Relaxed surfaces of GaIn4As5 (I-4)

Miller indices refer to the conventional cell with roughly a = 9.5 Å, c = 6.0 Å. A slab's termination, or an adsorbate's site, needn't be the most stable one. Unless it was free, the lattice is the bulk crystal's, which may come from another functional.

A (120) slab (25 As, 5 Ga and 20 In atoms), relaxed in r2SCAN+rVV10:
50
Lattice="5.9972 0 0 0 21.1733 0 0 0 23.008" pbc="T T F"
As 1.368 4.26 6.954
As 1.493 8.633 7.027
As 1.534 12.576 7.006
As 1.417 21.161 6.955
As 1.282 16.903 7.129
In 2.681 2.137 7.693
In 2.672 6.397 7.688
In 2.697 14.798 7.74
In 2.69 19.018 7.728
Ga 2.685 10.597 7.776
In 0.166 4.196 9.328
In 0.136 8.521 9.305
As 4.529 10.609 9.331
In 0.139 12.701 9.263
Ga 0.152 16.937 9.318
In 0.165 21.169 9.302
As 4.649 6.354 9.377
As 4.719 14.923 9.379
As 4.718 18.953 9.372
As 4.565 2.097 9.495
As 1.497 16.956 11.413
As 1.687 0.103 11.491
Ga 3.131 2.117 11.504
As 1.687 4.131 11.517
In 3.129 6.356 11.528
In 3.095 10.563 11.542
As 1.559 12.704 11.504
In 3.095 14.845 11.466
In 3.129 19.052 11.48
As 1.497 8.451 11.595
As 4.565 2.137 13.513
As 4.718 6.455 13.636
As 4.719 10.484 13.629
As 4.649 19.054 13.631
In 0.166 0.039 13.68
In 0.165 4.239 13.706
Ga 0.152 8.471 13.69
In 0.139 12.707 13.745
As 4.529 14.799 13.677
In 0.136 16.887 13.703
Ga 2.685 14.811 15.232
In 2.681 2.098 15.315
In 2.69 6.39 15.28
In 2.697 10.61 15.268
In 2.672 19.011 15.32
As 1.282 8.505 15.879
As 1.534 12.832 16.002
As 1.493 16.775 15.981
As 1.417 4.247 16.053
As 1.368 21.148 16.054

A (312) slab (25 As, 5 Ga and 20 In atoms), relaxed in r2SCAN+rVV10 with the first 10 atoms held:
50
Lattice="7.3364 0 0 2.4339 17.296 0 0 0 23.0498" pbc="T T F"
As 6.168 9.531 11.408
In 3.646 -0.001 11.505
Ga 1.226 3.452 11.532
As 1.246 5.91 11.521
In 3.685 10.403 11.522
In 8.533 13.801 11.548
As 8.553 16.424 11.532
As 3.543 2.631 11.557
In 6.145 6.9 11.553
As 3.716 13.031 11.642
As 1.424 6.129 6.944
As 3.807 13.11 7.004
As 3.857 2.513 7.051
As 8.54 16.582 7.059
As 6.343 9.702 7.156
In 1.6 3.649 7.732
In 6.502 7.16 7.723
In 8.839 14.072 7.737
Ga 4.008 0.22 7.805
In 3.972 10.628 7.758
In 7.305 -0.001 9.321
In 2.391 6.883 9.308
Ga 7.298 10.335 9.337
In 4.865 13.785 9.349
As 4.902 16.427 9.31
In 4.845 3.392 9.358
As 4.873 6.027 9.406
As 2.298 9.528 9.429
As 7.315 12.804 9.429
As 7.364 2.622 9.542
As 7.354 2.588 13.511
As 2.417 9.494 13.636
As 4.875 16.276 13.63
In 4.855 3.432 13.742
As 4.901 6.077 13.736
In 2.378 6.872 13.744
In 7.27 10.346 13.693
As 7.188 12.986 13.681
Ga 4.855 13.805 13.725
In 2.427 17.25 13.746
In 3.987 0.202 15.342
In 1.516 3.723 15.316
Ga 6.439 7.143 15.265
In 4.061 10.587 15.32
In 8.891 14.094 15.319
As 3.914 13.129 15.901
As 1.2 6.214 16.035
As 6.3 9.444 16
As 3.798 2.7 16.07
As 8.731 16.572 16.099

A (211) slab (15 As, 3 Ga and 12 In atoms), relaxed in r2SCAN+rVV10 with the first 12 atoms held:
30
Lattice="7.3364 0 0 3.6595 10.5941 0 0 0 24.4711" pbc="T T F"
In 7.307 10.144 10.383
As 9.826 9.408 10.629
In 2.46 6.809 11.037
As 4.943 5.932 11.099
In 4.919 3.382 11.768
As 7.357 2.406 11.935
Ga 0 0 12.437
As 5.976 9.795 12.625
In 6.08 7.206 13.101
As 8.553 6.357 13.302
In 8.533 3.791 13.842
As 3.716 3.055 14.088
As 3.711 5.491 7.443
As 7.329 2.11 7.472
In 5.051 3.251 8.122
As 6.139 8.998 8.228
In 3.92 10.378 8.632
As 8.938 5.694 8.787
Ga 5.194 6.869 8.855
In 1.186 3.21 9.618
As 3.56 2.106 9.919
In 3.699 0.454 14.555
As 9.855 10.141 14.566
Ga 5.319 4.261 15.434
In 9.641 7.594 15.374
As 4.887 6.67 15.532
In 0.421 0.978 16.094
As 7.449 3.587 16.303
In 6.939 8.162 16.489
As 2.717 0.112 17.008
